Relaxed structures from a DFT study of these cases:
- rutile TiO2 with 2 Ga for Ti and 1 O vacancy in 16 formula units; lowest arrangement found, stress-free
- anatase TiO2 with 2 Ga for Ti and 1 O vacancy in 16 formula units; lowest arrangement found, stress-free
- α-PbO2-type TiO2 with 2 Ga for Ti and 1 O vacancy in 16 formula units; lowest arrangement found, stress-free
- brookite TiO2 with 2 Ga for Ti and 1 O vacancy in 16 formula units; lowest arrangement found, stress-free

They can include metastable forms, forms that only their symmetry keeps from distorting, and reference structures, such as a clean host or a free molecule. Many lattices were held, and may come from another functional. Learned potentials proposed many of the starting structures, and made any amorphous part.

A crystal, started in the brookite structure (2 Ga, 31 O and 14 Ti atoms), loosely relaxed in PBEsol with the lattice free:
47
Lattice="0.021 5.4503 5.1282 0.0409 5.4648 -5.1435 -9.1953 -0.0521 0.0178" pbc="T T T"
Ti -1.153 4.951 -4.426
O -9.058 6.227 -4.209
Ti -5.928 4.617 -3.157
O -2.012 4.853 -2.767
O -2.521 7.547 -2.771
O -7.063 6.016 -2.398
O -6.692 3.222 -2.299
Ti -1.111 3.28 -1.915
O -4.647 4.885 -1.941
Ti -1.2 8.703 -1.879
Ga -3.189 6.032 -1.781
O -9.064 1.865 -1.606
O -9.08 7.32 -1.609
O -4.463 1.916 -0.891
O -0.007 4.655 -0.947
O -4.446 7.364 -0.917
Ti -7.949 5.931 -0.72
Ti -5.724 8.634 -0.729
Ti -5.814 3.137 -0.541
O -2.032 3.446 -0.255
O -2.077 8.794 -0.197
O -2.519 0.598 -0.109
O -2.396 6.102 -0.085
O -7.047 2.055 0.234
O -6.638 4.817 0.172
O -7.025 7.539 0.199
O -6.651 10.285 0.181
Ga -3.208 2.311 0.603
Ti -1.165 4.915 0.699
Ti -3.35 7.676 0.749
O -4.649 8.997 0.918
O -4.671 3.531 0.964
O -9.037 6.193 0.955
O -0.11 3.511 1.632
O -0.006 8.975 1.589
O -4.475 6.286 1.676
Ti -8.024 7.485 1.843
Ti -8.035 2.146 1.924
Ti -5.702 4.887 1.873
O -2.099 4.838 2.39
O -2.418 7.573 2.401
O -6.711 3.277 2.753
O -7.049 5.982 2.761
Ti -3.411 5.966 3.29
O -4.661 4.618 3.517
O -0.086 4.617 4.165
Ti -7.995 5.852 4.434

A crystal, started in the brookite structure (2 Ga, 31 O and 14 Ti atoms), loosely relaxed in PBEsol with the lattice free:
47
Lattice="0.0136 5.4446 5.1087 0.0513 5.4864 -5.1532 -9.2003 -0.0546 0.0339" pbc="T T T"
Ti -1.225 4.933 -4.463
O -9.144 6.187 -4.212
Ga -6.027 4.664 -3.217
O -2.648 7.493 -2.857
O -2.067 4.868 -2.789
O -7.139 6.016 -2.396
O -6.764 3.181 -2.322
Ti -1.134 3.237 -1.977
O -4.661 4.916 -1.965
Ti -1.192 8.744 -1.876
Ti -3.283 6.004 -1.769
O 0.021 7.348 -1.66
O -9.147 1.83 -1.615
O -0.098 4.611 -0.961
O -4.492 7.372 -0.974
O -4.538 1.833 -0.894
Ti -5.808 8.642 -0.767
Ti -8.036 5.895 -0.734
Ga -5.946 3.126 -0.608
O -2.149 3.405 -0.276
O -2.155 8.765 -0.236
O -2.59 0.585 -0.139
O -2.486 6.03 -0.127
O -6.737 4.787 0.134
O -6.736 10.227 0.139
O -7.18 1.96 0.247
O -7.093 7.513 0.17
Ti -3.31 2.33 0.542
Ti -1.151 4.903 0.745
Ti -3.458 7.685 0.721
O -4.751 3.467 0.926
O -4.718 8.978 0.881
O -9.107 6.171 0.958
O -0.085 8.946 1.548
O -0.19 3.466 1.591
O -4.563 6.242 1.613
Ti -5.8 4.853 1.833
Ti -8.075 2.071 1.894
Ti -7.984 7.528 1.853
O -2.177 4.802 2.36
O -2.507 7.562 2.363
O -6.802 3.253 2.734
O -7.13 5.942 2.744
Ti -3.529 5.959 3.253
O -4.748 4.569 3.461
O -0.172 4.576 4.138
Ti -8.036 5.866 4.443

A crystal, started in the brookite structure (2 Ga, 31 O and 14 Ti atoms), loosely relaxed in PBEsol with the lattice free:
47
Lattice="-0.0354 5.4641 5.1133 -0.0732 5.5019 -5.1535 -9.2273 0.0914 -0.0338" pbc="T T T"
Ga -1.41 5.139 -4.612
O -9.184 6.399 -4.231
O -4.567 6.337 -3.533
Ti -5.835 4.975 -3.248
O -2.097 4.91 -2.832
O -2.567 7.668 -2.787
O -6.704 3.385 -2.428
O -7.145 6.132 -2.431
O -9.24 2.584 -2.277
Ti -3.484 6.116 -1.858
Ti -1.184 8.817 -1.87
Ti -1.468 3.471 -1.826
O -9.199 7.5 -1.692
O -4.7 4.721 -1.635
O -4.586 1.959 -0.963
O -0.189 4.722 -0.958
O -4.567 7.441 -0.987
Ti -8.062 6.045 -0.775
Ti -5.883 8.796 -0.77
Ti -5.833 3.268 -0.733
O -2.556 0.77 -0.265
O -2.519 6.127 -0.212
O -2.18 8.862 -0.161
O -2.202 3.417 -0.142
O -7.138 2.181 0.105
O -7.143 7.642 0.121
O -6.802 4.918 0.16
O -6.767 10.286 0.207
Ti -3.463 2.194 0.741
Ti -1.248 5.019 0.725
Ti -3.488 7.774 0.665
O -4.757 3.577 0.924
O -9.147 6.371 0.884
O -4.748 9.074 0.897
O -0.116 3.572 1.632
O -4.615 6.302 1.574
Ti -8.137 2.242 1.814
Ti -5.81 4.883 1.801
Ti -7.865 7.486 1.881
O -2.17 4.919 2.378
O -2.642 7.673 2.359
O -6.747 3.358 2.733
O -7.181 6.076 2.795
Ti -3.513 6.053 3.183
O -4.746 4.687 3.48
O -0.143 4.647 4.205
Ga -7.933 5.923 4.574

A crystal, started in the brookite structure (2 Ga, 31 O and 14 Ti atoms), loosely relaxed in PBEsol with the lattice free:
47
Lattice="0.0264 5.461 5.1149 0.0771 5.4948 -5.1509 -9.2295 -0.0871 0.0454" pbc="T T T"
Ti -1.108 4.997 -4.394
O -9.021 6.203 -4.142
O -4.462 6.279 -3.489
Ti -5.698 4.902 -3.259
O -2.077 4.885 -2.755
O -2.395 7.624 -2.748
O -6.724 3.263 -2.384
O -7.036 5.979 -2.358
Ti -1.013 8.772 -1.981
Ti -1.153 3.311 -1.852
Ti -3.448 6.011 -1.851
O -9.165 1.842 -1.558
O -4.664 4.617 -1.636
O -9.036 7.318 -1.611
O -0.073 4.646 -0.976
O -4.461 1.925 -0.928
O -4.425 7.349 -0.894
Ti -5.769 3.146 -0.722
Ti -7.984 5.885 -0.659
Ga -5.874 8.554 -0.523
O -2.028 8.932 -0.277
O -2.125 3.352 -0.196
O -2.432 0.635 -0.087
O -2.486 6.1 -0.132
O -6.612 10.262 0.136
O -7.073 2.034 0.226
O -6.713 4.781 0.176
O -7.104 7.417 0.278
Ti -3.176 7.842 0.546
Ti -3.377 2.228 0.74
Ti -1.164 4.965 0.691
O -4.72 3.489 0.924
O -9.124 6.186 0.948
O -4.634 8.952 0.95
O -0.024 3.516 1.587
O -0.072 8.992 1.598
Ti -8.022 2.013 1.88
Ti -8.004 7.586 1.925
Ti -5.962 4.608 1.964
O -2.509 7.579 2.289
O -1.988 4.862 2.357
O -7.157 5.966 2.75
O -6.687 3.182 2.857
O -4.622 5.097 2.957
Ga -3.135 6.096 3.307
O -0.043 4.633 4.202
Ti -7.998 5.872 4.428

A crystal, started in the brookite structure (2 Ga, 31 O and 14 Ti atoms), relaxed in PBEsol with the lattice free:
47
Lattice="-0.0019 5.4362 5.1281 0.0012 5.4434 -5.1358 -9.1744 0.0006 0.0028" pbc="T T T"
Ti -1.228 4.923 -4.418
O -9.088 6.246 -4.21
Ga -5.973 4.704 -3.212
O -2.085 4.829 -2.771
O -2.653 7.457 -2.79
O -7.067 6.08 -2.394
O -6.744 3.227 -2.315
Ti -1.106 3.266 -1.935
O -4.72 4.707 -1.777
Ti -1.178 8.706 -1.839
Ga -3.301 5.935 -1.731
O -9.092 1.904 -1.619
O -9.123 7.337 -1.621
O -0.075 4.64 -0.93
O -4.513 7.334 -0.905
O -4.491 1.898 -0.849
Ti -5.724 3.307 -0.673
Ti -7.978 5.988 -0.749
Ti -5.749 8.646 -0.737
O -2.1 3.403 -0.226
O -2.134 8.772 -0.19
O -2.539 0.617 -0.115
O -2.45 6.063 -0.073
O -7.059 2.145 0.185
O -6.683 4.863 0.185
O -7.082 7.575 0.184
O -6.705 10.298 0.177
Ti -3.249 2.337 0.608
Ti -1.166 4.965 0.728
Ti -3.433 7.681 0.759
O -4.664 3.557 0.944
O -4.686 9.013 0.904
O -9.057 6.235 0.966
O -0.146 3.493 1.625
O -0.078 8.961 1.599
O -4.523 6.289 1.678
Ti -7.996 2.19 1.833
Ti -5.791 4.916 1.871
Ti -7.991 7.576 1.863
O -2.145 4.814 2.399
O -2.479 7.562 2.411
O -6.715 3.326 2.732
O -7.08 6.011 2.757
Ti -3.432 5.953 3.268
O -4.686 4.622 3.504
O -0.114 4.605 4.167
Ti -7.968 5.929 4.463

A crystal, started in the brookite structure (2 Ga, 31 O and 14 Ti atoms), loosely relaxed in r2SCAN+rVV10 with the lattice free:
47
Lattice="-0.0003 5.4345 5.1288 0.0003 5.442 -5.1367 -9.1686 0 0.0005" pbc="T T T"
Ti -1.226 4.923 -4.414
O -9.087 6.249 -4.214
Ga -5.959 4.709 -3.217
O -2.091 4.824 -2.767
O -2.647 7.451 -2.786
O -7.05 6.083 -2.4
O -6.741 3.24 -2.325
Ti -1.111 3.266 -1.93
O -4.713 4.706 -1.781
Ti -1.183 8.693 -1.841
Ga -3.303 5.931 -1.731
O -9.091 1.897 -1.625
O -9.122 7.325 -1.63
O -0.071 4.633 -0.928
O -4.512 7.328 -0.908
O -4.494 1.893 -0.849
Ti -7.967 5.984 -0.755
Ti -5.725 3.303 -0.683
Ti -5.744 8.647 -0.735
O -2.103 3.4 -0.221
O -2.135 8.773 -0.189
O -2.539 0.616 -0.114
O -2.446 6.063 -0.081
O -7.054 2.142 0.181
O -6.681 4.856 0.181
O -7.073 7.566 0.18
O -6.702 10.293 0.18
Ti -3.251 2.333 0.614
Ti -1.163 4.968 0.728
Ti -3.43 7.677 0.753
O -4.661 3.555 0.942
O -4.679 9.017 0.903
O -9.055 6.241 0.958
O -0.141 3.499 1.629
O -0.075 8.964 1.606
O -4.522 6.291 1.678
Ti -7.986 2.194 1.83
Ti -5.786 4.917 1.869
Ti -7.984 7.577 1.862
O -2.145 4.808 2.399
O -2.475 7.554 2.411
O -6.716 3.333 2.735
O -7.071 6.016 2.755
Ti -3.425 5.951 3.269
O -4.679 4.616 3.498
O -0.11 4.597 4.172
Ti -7.965 5.922 4.459

A crystal, started in the brookite structure (2 Ga, 31 O and 14 Ti atoms), loosely relaxed in LDA with the lattice free:
47
Lattice="0.0008 5.3839 5.0842 0.0003 5.3965 -5.0975 -9.098 -0.0009 -0.0004" pbc="T T T"
Ti -1.212 4.869 -4.389
O -9.012 6.189 -4.178
Ga -5.918 4.664 -3.197
O -2.62 7.394 -2.759
O -2.073 4.789 -2.746
O -6.996 6.026 -2.388
O -6.688 3.202 -2.303
Ti -1.1 3.248 -1.918
O -4.68 4.661 -1.761
Ti -1.186 8.615 -1.839
Ga -3.274 5.882 -1.715
O -9.015 1.886 -1.608
O -9.044 7.265 -1.617
O -0.073 4.595 -0.927
O -4.471 7.265 -0.904
O -4.452 1.881 -0.845
Ti -7.909 5.941 -0.751
Ti -5.679 3.287 -0.677
Ti -5.702 8.576 -0.741
O -2.087 3.373 -0.227
O -2.115 8.687 -0.192
O -2.519 0.609 -0.108
O -2.43 6.005 -0.072
O -7 2.127 0.171
O -6.625 4.819 0.176
O -7.021 7.505 0.172
O -6.647 10.201 0.163
Ti -3.224 2.31 0.605
Ti -1.154 4.912 0.724
Ti -3.406 7.604 0.75
O -4.624 3.519 0.943
O -4.645 8.936 0.894
O -8.977 6.177 0.951
O -0.146 3.459 1.605
O -0.076 8.881 1.577
O -4.485 6.233 1.658
Ti -7.925 2.163 1.809
Ti -7.921 7.502 1.842
Ti -5.738 4.865 1.852
O -2.127 4.766 2.38
O -2.455 7.488 2.393
O -6.662 3.297 2.706
O -7.018 5.956 2.725
Ti -3.399 5.907 3.244
O -4.645 4.577 3.474
O -0.117 4.561 4.126
Ti -7.907 5.873 4.414
